Relaxed surfaces of PdAsTl (P4/nmm)

Miller indices refer to the conventional cell with roughly a = 4.3 Å, c = 7.3 Å. A slab's termination, or an adsorbate's site, needn't be the most stable one. Unless it was free, the lattice is the bulk crystal's, which may come from another functional.

A (001) slab (4 As, 4 Pd and 4 Tl atoms), relaxed in r2SCAN:
12
Lattice="4.3645 0 0 0 4.3645 0 0 0 26.8523" pbc="T T F"
Tl 0 2.182 7.251
As 2.182 0 8.481
Pd 0 0 9.724
Pd 2.182 2.182 9.724
As 0 2.182 10.946
Tl 2.182 0 12.229
Tl 0 2.182 14.623
As 2.182 0 15.906
Pd 0 0 17.128
Pd 2.182 2.182 17.128
As 0 2.182 18.371
Tl 2.182 0 19.602
